Relaxed structures from a DFT study of F on O's site in amorphous In-Ga-Zn oxide (In:Ga:Zn = 2:1:1)

They can include metastable forms and reference structures, such as a clean host or a free molecule. Learned potentials proposed many of the starting structures, and made any amorphous part.

A periodic cell (FGa18In36O98Zn18, charge +1), relaxed in r2SCAN:
171
Lattice="13.0015 0 0 0 13.0015 0 0 0 13.0015" pbc="T T T"
O 3.188 1.738 0.044
O 0.459 0.398 0.066
Zn 7.273 2.836 0.125
O 12.068 6.335 0.114
In 2.764 3.704 0.194
O 0.741 4.186 0.311
Ga 2.125 12.579 0.416
In 9.539 12.639 0.438
O 7.794 6.284 0.483
O 6.625 0.965 0.559
In 1.109 6.42 0.594
O 11.233 11.392 0.561
Ga 7.784 8.137 0.733
In 3.837 8.617 0.724
O 9.563 8.704 0.694
O 5.686 3.96 0.84
O 4.496 10.606 0.786
O 3.175 5.611 0.929
Ga 9.197 5.196 0.962
Zn 4.761 1.393 1.064
O 5.428 7.388 1.072
O 1.891 8.283 1.219
O 11.373 3.56 1.337
O 1.129 11.242 1.443
Ga 10 2.405 1.507
O 8.467 3.571 1.674
O 12.116 8.66 1.733
In 12.48 12.634 1.853
O 3.278 12.995 1.851
Ga 0.771 9.498 1.96
O 10.561 0.73 2.12
In 10.423 9.935 2.148
O 8.876 11.466 2.055
O 2.445 3.313 2.377
In 0.201 3.541 2.351
O 10.028 5.916 2.421
O 7.297 8.807 2.438
Zn 6.906 0.703 2.579
O 1.057 5.706 2.714
In 4.21 11.32 2.739
O 0.389 1.356 2.791
Zn 2.416 1.405 2.838
O 5.448 2.03 2.823
Ga 2.935 5.105 2.779
Zn 7.262 10.675 2.754
In 6.258 4.016 2.877
Zn 11.306 7.266 2.887
In 5.639 7.614 3.166
O 4.14 9.157 3.185
O 6.079 12.045 3.28
O 4.676 5.608 3.43
O 11.526 11.325 3.439
O 7.409 5.559 3.732
O 8.299 1.106 3.842
O 10.054 8.618 3.836
O 0.888 9.411 3.822
Ga 9.226 5.261 3.929
In 9.668 12.448 3.857
O 10.027 3.653 4.37
O 0.013 3.384 4.614
O 3.076 1.348 4.665
Zn 5.048 1.669 4.703
In 0.919 6.284 4.731
O 11.877 6.466 4.676
Zn 8.314 9.098 4.68
O 8.252 11.08 4.72
O 3.434 11.477 4.68
O 0.66 12.283 4.701
In 12.613 1.138 4.785
O 2.519 4.808 4.762
F 2.732 7.365 4.833
Ga 12.823 10.631 4.777
In 2.762 9.504 4.87
O 5.953 3.497 5.027
Ga 9.302 2.091 5.05
O 6.543 8.005 5.079
O 10.658 0.808 5.178
Zn 11.544 4.458 5.39
In 4.516 4.945 5.505
Zn 6.667 11.913 5.478
Ga 2.334 12.743 5.514
In 1.974 2.987 5.625
O 9.383 6.14 5.6
Zn 7.401 6.349 5.614
In 10.695 7.96 5.84
O 5.774 0.485 6.003
O 11.819 9.757 6.063
O 1.083 1.252 6.278
O 1.449 10.318 6.441
O 8.84 8.737 6.563
O 8.646 2.387 6.705
O 3.749 3.334 6.705
Zn 6.961 3.347 6.684
O 3.757 8.962 6.716
O 0.972 6.586 6.791
In 5.82 8.731 6.926
O 4.771 6.312 7.016
O 6.654 10.648 7.138
O 7.347 5.252 7.23
O 11.376 4.613 7.302
O 2.974 12.637 7.367
In 2.863 7.052 7.46
In 4.916 0.749 7.849
In 9.397 5.499 7.79
In 8.921 10.36 7.777
In 12.859 10.294 7.881
O 10.732 7.171 7.954
In 2.95 10.564 7.971
O 9.397 12.324 8.058
O 12.586 12.432 8.066
In 1.21 0.793 8.333
O 6.407 2.339 8.251
In 12.657 6.11 8.336
In 8.266 1.084 8.354
O 0.446 2.771 8.423
Ga 3.669 3.636 8.503
O 2.474 5.053 8.714
O 10.899 10.152 8.797
O 3.397 1.821 8.905
In 6.119 5.989 8.891
O 6.098 8.034 8.852
In 11.479 3.202 8.965
Ga 11.009 12.638 8.977
O 6.46 12.803 8.967
O 10.392 1.419 9.119
Ga 6.28 10.981 9.094
O 12.884 8.049 9.178
O 4.568 10.367 9.216
O 1.402 10.393 9.344
O 9.585 4.112 9.4
O 5.128 4.263 9.445
O 2.977 7.741 9.38
Ga 11.067 8.41 9.385
O 7.841 10.032 9.6
O 8.069 6.276 9.761
Zn 1.183 3.773 9.882
Ga 6.348 2.912 10.095
O 12.523 4.86 10.058
Zn 4.659 8.524 10.149
O 1.275 1.023 10.417
O 7.951 1.741 10.383
Zn 8.057 8.124 10.382
In 3.116 5.886 10.598
In 1.415 8.72 10.63
Ga 8.706 4.896 10.819
O 10.063 8.024 10.821
O 11.583 12.612 10.831
In 3.261 1.374 11.003
Zn 9.817 1.832 11.035
O 5.053 6.523 11.036
O 5.319 1.705 11.058
O 2.717 3.777 11.073
O 11.744 2.484 11.291
O 5.919 11.369 11.259
Ga 12.78 0.946 11.443
In 6.797 0.265 11.451
O 7.135 4.075 11.45
O 1.644 6.866 11.625
Zn 7.706 10.436 11.643
O 3.551 9.243 11.663
O 12.722 9.353 11.791
Zn 12.042 11.063 11.804
O 8.53 12.098 11.773
Ga 4.286 10.941 11.95
O 3.071 12.309 11.856
O 7.192 8.699 12.08
In 11.931 4.404 12.256
O 9.834 4.82 12.26
In 11.225 8.105 12.585
In 5.842 5.741 12.792
O 9.309 1.691 12.909

A periodic cell (FGa18In36O98Zn18, charge +1), relaxed in HSE06:
171
Lattice="13.0015 0 0 0 13.0015 0 0 0 13.0015" pbc="T T T"
O 3.209 1.758 0.033
O 0.461 0.405 0.061
Zn 7.251 2.871 0.139
O 12.096 6.344 0.091
In 2.731 3.698 0.19
O 0.729 4.192 0.309
Ga 2.117 12.57 0.418
In 9.555 12.616 0.429
O 7.778 6.295 0.521
O 6.621 0.998 0.559
In 1.118 6.416 0.606
O 11.245 11.389 0.553
In 3.805 8.618 0.658
O 9.606 8.676 0.714
Ga 7.829 8.144 0.757
O 4.415 10.603 0.791
O 5.713 4.008 0.87
O 3.163 5.581 0.936
Ga 9.183 5.194 0.967
Zn 4.754 1.399 1.081
O 5.357 7.4 1.1
O 1.897 8.276 1.243
O 11.393 3.544 1.33
O 1.108 11.247 1.427
Ga 10.021 2.389 1.464
O 8.502 3.55 1.638
O 12.13 8.661 1.744
In 12.473 12.643 1.838
O 3.265 12.999 1.846
Ga 0.78 9.503 1.963
O 8.903 11.447 2.042
O 10.563 0.72 2.106
In 10.447 9.932 2.148
O 2.426 3.305 2.372
In 0.203 3.54 2.35
O 10.035 5.892 2.426
O 7.279 8.812 2.428
Zn 6.898 0.72 2.585
O 1.051 5.694 2.716
Zn 7.277 10.689 2.748
In 4.196 11.327 2.745
O 0.368 1.351 2.795
Zn 2.393 1.396 2.844
O 5.445 2.049 2.834
Ga 2.929 5.095 2.776
In 6.22 4.034 2.906
Zn 11.293 7.265 2.893
In 5.601 7.667 3.17
O 6.065 12.05 3.238
O 4.153 9.202 3.252
O 4.669 5.623 3.442
O 11.526 11.335 3.425
O 8.312 1.097 3.83
O 7.434 5.497 3.751
O 10.064 8.628 3.837
O 0.903 9.459 3.816
In 9.669 12.45 3.832
Ga 9.244 5.239 3.937
O 10.031 3.641 4.409
O 0.02 3.383 4.608
O 3.052 1.353 4.671
Zn 5.026 1.675 4.713
O 2.515 4.799 4.745
In 0.924 6.263 4.733
O 11.896 6.476 4.687
Zn 8.329 9.116 4.7
O 8.236 11.093 4.681
O 3.409 11.498 4.673
O 0.641 12.301 4.728
In 12.612 1.147 4.786
F 2.688 7.388 4.804
Ga 12.814 10.65 4.754
In 2.752 9.527 4.885
Ga 9.304 2.069 5.05
O 5.92 3.505 5.05
O 6.549 7.993 5.077
O 10.664 0.794 5.156
Zn 11.554 4.452 5.399
In 4.49 4.948 5.505
Zn 6.654 11.905 5.479
Ga 2.318 12.746 5.53
In 1.97 2.986 5.616
O 9.399 6.146 5.596
Zn 7.414 6.334 5.598
In 10.714 7.966 5.835
O 5.735 0.465 6
O 11.851 9.751 6.048
O 1.066 1.276 6.285
O 1.462 10.355 6.449
O 8.892 8.768 6.561
O 8.611 2.326 6.691
Zn 6.962 3.348 6.693
O 3.711 3.36 6.711
O 3.728 8.951 6.723
O 0.997 6.529 6.795
In 5.783 8.71 6.901
O 4.757 6.307 7
O 6.654 10.604 7.107
O 7.371 5.256 7.238
O 11.38 4.602 7.31
O 2.956 12.65 7.382
In 2.863 7.037 7.479
In 9.415 5.503 7.779
In 8.954 10.339 7.821
In 4.912 0.749 7.851
O 10.748 7.158 7.943
In 12.857 10.338 7.853
In 2.939 10.573 7.975
O 9.405 12.305 8.101
O 12.591 12.452 8.078
In 1.211 0.817 8.333
In 8.25 1.056 8.35
O 6.399 2.325 8.251
In 12.663 6.082 8.324
O 0.433 2.768 8.447
Ga 3.687 3.642 8.509
O 2.495 5.053 8.744
O 6.055 8.016 8.815
O 10.93 10.109 8.78
O 3.414 1.831 8.911
In 6.14 5.991 8.891
O 6.459 12.78 8.913
In 11.481 3.214 8.987
Ga 6.282 10.967 9.027
Ga 11.02 12.679 8.979
O 10.389 1.44 9.103
O 12.898 7.973 9.206
O 4.57 10.381 9.186
O 1.383 10.35 9.318
O 9.597 4.142 9.396
O 5.159 4.268 9.426
O 2.969 7.725 9.386
Ga 11.103 8.38 9.379
O 7.818 10.012 9.592
O 8.058 6.283 9.788
Zn 1.19 3.785 9.886
Ga 6.354 2.896 10.089
O 12.528 4.863 10.06
Zn 4.643 8.535 10.116
O 1.289 1.024 10.414
O 7.947 1.705 10.364
Zn 8.108 8.113 10.441
In 3.128 5.885 10.616
In 1.399 8.694 10.612
Ga 8.706 4.892 10.82
O 10.098 8.031 10.822
O 11.598 12.628 10.823
In 3.268 1.38 11.005
O 5.323 1.684 11.036
Zn 9.818 1.808 11.02
O 2.722 3.788 11.084
O 5.051 6.507 11.068
O 11.752 2.496 11.286
O 5.894 11.404 11.273
Ga 12.792 0.962 11.439
O 7.156 4.042 11.438
In 6.8 0.274 11.482
O 3.558 9.266 11.634
Zn 7.645 10.446 11.62
O 1.704 6.895 11.666
O 12.724 9.353 11.773
Zn 12.057 11.072 11.8
O 8.504 12.089 11.8
O 3.057 12.323 11.857
Ga 4.27 10.963 11.954
O 7.224 8.697 12.112
In 11.924 4.41 12.262
O 9.835 4.853 12.264
In 11.252 8.105 12.582
In 5.824 5.782 12.836
O 9.355 1.643 12.886

A periodic cell (FGa18In36O98Zn18, charge -1), relaxed in r2SCAN:
171
Lattice="13.0015 0 0 0 13.0015 0 0 0 13.0015" pbc="T T T"
O 0.469 0.493 -0.001
O 3.182 1.674 0.046
Zn 7.274 2.802 0.148
O 12.075 6.348 0.065
In 2.769 3.663 0.272
O 0.741 4.16 0.316
O 7.879 6.293 0.414
Ga 2.148 12.699 0.391
In 9.5 12.684 0.41
O 11.212 11.466 0.508
O 6.605 0.92 0.564
O 9.543 8.768 0.61
In 1.102 6.403 0.651
Ga 7.782 8.141 0.68
O 5.71 3.95 0.822
In 3.846 8.549 0.764
O 4.47 10.575 0.808
Ga 9.285 5.21 0.934
O 3.152 5.588 1.017
O 5.494 7.34 1.004
Zn 4.729 1.296 1.132
O 1.86 8.314 1.19
O 11.338 3.634 1.32
O 1.079 11.326 1.309
Ga 9.987 2.45 1.471
O 8.479 3.625 1.667
O 12.078 8.69 1.664
Ga 0.725 9.581 1.802
In 12.473 12.731 1.794
O 3.266 12.976 1.874
O 8.843 11.505 2.022
O 10.54 0.777 2.051
In 10.396 9.968 2.087
O 2.457 3.271 2.408
In 0.175 3.609 2.394
O 10.04 5.992 2.411
O 7.313 8.792 2.398
Zn 6.895 0.672 2.608
O 0.963 5.703 2.725
Zn 7.259 10.657 2.736
O 0.37 1.439 2.752
O 5.463 2.019 2.832
Ga 2.876 5.071 2.848
In 4.161 11.262 2.759
In 6.212 4.007 2.886
Zn 11.364 7.312 2.906
Zn 2.394 1.396 3.026
In 5.719 7.507 3.123
O 4.121 8.923 3.077
O 11.487 11.405 3.332
O 6.052 12.003 3.282
O 4.688 5.573 3.437
O 7.37 5.603 3.699
O 0.823 9.594 3.659
O 8.325 1.144 3.811
O 10.064 8.672 3.8
In 9.677 12.493 3.826
Ga 9.19 5.312 3.88
O 9.992 3.726 4.353
O 3.261 0.848 4.603
O 12.905 3.469 4.636
Ga 12.788 10.774 4.629
O 0.669 12.39 4.587
Zn 5.006 1.604 4.724
O 2.496 4.909 4.728
O 11.994 6.611 4.708
In 1.123 6.705 4.715
Zn 8.333 9.117 4.69
O 3.47 11.087 4.674
O 8.277 11.094 4.685
In 12.711 1.264 4.801
In 2.642 9.153 4.76
Ga 9.354 2.13 5.017
O 5.917 3.462 5.046
O 10.719 0.861 5.106
O 6.557 8.024 5.077
Zn 11.529 4.682 5.322
In 4.443 4.879 5.509
O 9.406 6.196 5.55
Zn 6.666 11.865 5.456
Ga 2.384 12.428 5.476
Zn 7.412 6.373 5.611
In 10.773 8.046 5.807
O 11.807 9.925 5.94
O 5.926 0.498 6.02
O 1.221 1.47 6.184
In 1.458 3.584 6.228
O 1.518 10.67 6.332
O 8.92 8.762 6.547
O 8.669 2.368 6.677
Zn 6.983 3.322 6.653
O 3.569 3.365 6.701
O 3.62 8.828 6.704
O 1.041 5.675 6.769
In 5.689 8.696 6.889
O 4.693 6.278 7.023
O 6.624 10.586 7.084
O 7.364 5.248 7.196
O 11.318 4.615 7.271
F 0.739 8.151 7.297
O 3.056 12.604 7.381
In 2.689 6.954 7.493
In 12.908 10.354 7.714
In 4.936 0.691 7.807
In 9.411 5.533 7.762
In 8.994 10.341 7.795
O 10.803 7.194 7.904
In 2.929 10.498 7.936
O 12.666 12.512 8.011
O 9.467 12.307 8.06
In 1.324 0.868 8.181
O 6.418 2.308 8.221
O 0.524 2.912 8.231
In 8.275 1.047 8.299
In 12.68 6.086 8.326
Ga 3.76 3.612 8.488
O 11.016 10.078 8.723
O 2.55 4.98 8.84
In 6.114 5.997 8.845
O 6.102 8.037 8.814
O 3.455 1.803 8.896
In 11.5 3.22 8.903
Ga 11.093 12.699 8.925
O 6.485 12.759 8.946
Ga 6.279 10.936 9.015
O 10.433 1.449 9.054
O 4.573 10.31 9.149
O 1.35 10.239 9.268
O 9.595 4.121 9.381
O 5.206 4.24 9.426
O 2.967 7.661 9.403
Ga 11.106 8.366 9.397
O 7.849 10.044 9.568
O 8.088 6.285 9.716
O 12.749 7.634 9.716
Zn 1.247 3.692 9.908
Ga 6.402 2.89 10.069
O 12.569 4.73 10.056
Zn 4.643 8.496 10.136
O 1.25 1.267 10.304
O 7.973 1.703 10.328
Zn 8.038 8.132 10.35
In 3.172 5.837 10.668
In 1.404 8.636 10.662
Ga 8.726 4.915 10.794
O 10.008 8.125 10.807
O 11.66 12.609 10.758
In 3.28 1.407 10.992
O 5.35 1.715 11.047
Zn 9.799 1.901 10.996
O 5.121 6.495 10.998
O 2.783 3.723 11.155
O 11.689 2.468 11.289
O 5.88 11.358 11.258
In 6.777 0.244 11.431
Ga 12.793 0.985 11.376
O 7.178 4.059 11.433
Zn 7.684 10.438 11.616
O 1.769 6.84 11.734
O 3.57 9.22 11.668
O 8.517 12.099 11.742
Zn 12.097 11.097 11.806
O 3.05 12.316 11.807
O 12.801 9.403 11.89
O 7.157 8.702 12.035
Ga 4.255 10.928 11.979
In 11.97 4.409 12.213
O 9.873 4.827 12.215
In 11.239 8.124 12.535
In 5.938 5.703 12.74
O 9.24 1.743 12.879

A periodic cell (FGa18In36O98Zn18, charge -1), relaxed in HSE06:
171
Lattice="13.0015 0 0 0 13.0015 0 0 0 13.0015" pbc="T T T"
O 0.472 0.51 0.017
O 3.212 1.7 0.032
O 12.108 6.358 0.045
Zn 7.271 2.845 0.162
In 2.736 3.657 0.263
O 0.733 4.167 0.306
O 7.845 6.315 0.439
In 9.517 12.65 0.388
Ga 2.131 12.685 0.402
O 11.224 11.455 0.504
O 6.605 0.977 0.588
O 9.578 8.743 0.635
In 1.113 6.395 0.655
Ga 7.814 8.169 0.664
In 3.788 8.569 0.737
O 4.314 10.59 0.815
O 5.745 3.999 0.852
Ga 9.249 5.225 0.939
O 3.143 5.552 1.024
O 5.404 7.356 1.001
Zn 4.718 1.316 1.153
O 1.832 8.311 1.221
O 11.371 3.602 1.31
O 1.047 11.329 1.313
Ga 10.011 2.432 1.414
O 8.525 3.607 1.622
O 12.072 8.701 1.682
Ga 0.714 9.588 1.835
In 12.455 12.739 1.79
O 3.243 12.994 1.872
O 10.534 0.763 2.026
O 8.859 11.494 2.003
In 10.394 9.966 2.103
O 7.267 8.809 2.34
O 2.428 3.262 2.403
In 0.178 3.601 2.395
O 10.048 5.968 2.414
Zn 6.873 0.697 2.634
O 0.958 5.692 2.72
Zn 7.27 10.669 2.727
O 0.34 1.426 2.77
Ga 2.864 5.059 2.843
In 4.127 11.269 2.758
O 5.44 2.042 2.855
In 6.167 4.021 2.917
Zn 11.338 7.318 2.922
Zn 2.361 1.387 3.032
In 5.679 7.554 3.095
O 4.1 8.944 3.103
O 6.02 12.001 3.238
O 11.466 11.413 3.333
O 4.683 5.594 3.445
O 7.405 5.518 3.705
O 0.801 9.629 3.681
O 8.334 1.15 3.795
O 10.058 8.687 3.823
In 9.657 12.499 3.803
Ga 9.218 5.285 3.89
O 10.001 3.716 4.405
O 3.209 0.858 4.623
O 12.911 3.469 4.633
Ga 12.746 10.793 4.635
O 8.232 11.111 4.633
Zn 4.952 1.622 4.743
O 2.486 4.904 4.715
O 12.001 6.62 4.719
In 1.131 6.705 4.702
O 3.437 11.097 4.657
O 0.635 12.396 4.65
In 12.7 1.271 4.814
In 2.61 9.168 4.773
Zn 8.34 9.157 4.766
Ga 9.351 2.11 5.025
O 6.592 7.97 5.034
O 10.716 0.847 5.089
O 5.88 3.483 5.078
Zn 11.546 4.679 5.334
Zn 6.556 11.827 5.395
In 4.412 4.893 5.509
Ga 2.369 12.418 5.493
O 9.416 6.206 5.554
Zn 7.415 6.303 5.577
In 10.797 8.048 5.814
O 5.879 0.488 5.994
O 11.815 9.939 5.975
O 1.184 1.5 6.205
In 1.454 3.589 6.227
O 1.557 10.684 6.363
O 8.989 8.827 6.586
O 8.635 2.297 6.673
Zn 6.975 3.306 6.672
O 3.542 3.401 6.712
O 3.565 8.819 6.718
O 1.057 5.673 6.773
In 5.609 8.545 6.801
O 6.396 10.483 6.898
O 4.684 6.316 6.977
O 7.383 5.246 7.215
O 11.323 4.612 7.281
F 0.735 8.153 7.288
O 3.058 12.618 7.397
In 2.672 6.96 7.506
In 12.966 10.368 7.72
In 4.944 0.673 7.804
In 9.426 5.543 7.761
O 10.829 7.182 7.921
In 9.215 10.305 7.907
In 2.975 10.513 7.953
O 12.719 12.521 8.047
O 9.544 12.289 8.106
In 1.349 0.901 8.188
O 6.411 2.265 8.221
O 0.526 2.931 8.243
In 8.262 0.983 8.288
In 12.695 6.042 8.318
Ga 3.766 3.617 8.496
O 6.048 8.028 8.759
O 11.137 10.027 8.792
Ga 6.301 10.856 8.752
O 6.524 12.673 8.811
O 3.468 1.807 8.897
In 11.511 3.237 8.923
O 2.571 4.992 8.855
In 6.14 6.006 8.878
Ga 11.156 12.762 8.942
O 10.451 1.476 9.041
O 4.599 10.376 9.201
O 1.396 10.218 9.267
O 5.247 4.234 9.378
O 9.614 4.152 9.38
O 2.98 7.652 9.406
Ga 11.203 8.306 9.433
O 7.835 10.018 9.478
O 8.093 6.295 9.735
O 12.831 7.562 9.71
Zn 1.258 3.689 9.924
Ga 6.414 2.864 10.05
O 12.577 4.725 10.069
Zn 4.641 8.528 10.106
O 1.262 1.313 10.316
O 7.971 1.652 10.297
Zn 8.12 8.127 10.386
In 3.181 5.848 10.673
In 1.43 8.63 10.66
Ga 8.73 4.909 10.796
O 10.071 8.115 10.816
O 11.694 12.639 10.768
In 3.294 1.408 10.993
O 5.359 1.685 11.009
Zn 9.802 1.868 10.974
O 5.136 6.461 11.001
O 2.805 3.748 11.159
O 11.692 2.483 11.295
Ga 12.813 1.018 11.395
O 7.201 4.02 11.411
O 5.852 11.449 11.412
In 6.798 0.273 11.509
Zn 7.575 10.473 11.52
O 3.572 9.241 11.65
O 8.513 12.087 11.738
O 1.849 6.886 11.782
O 12.786 9.391 11.833
Zn 12.11 11.103 11.803
O 2.997 12.335 11.8
O 7.199 8.708 12.016
Ga 4.212 10.959 11.976
In 11.957 4.417 12.226
O 9.87 4.877 12.226
In 11.268 8.132 12.563
O 9.272 1.694 12.847
In 5.907 5.74 12.775
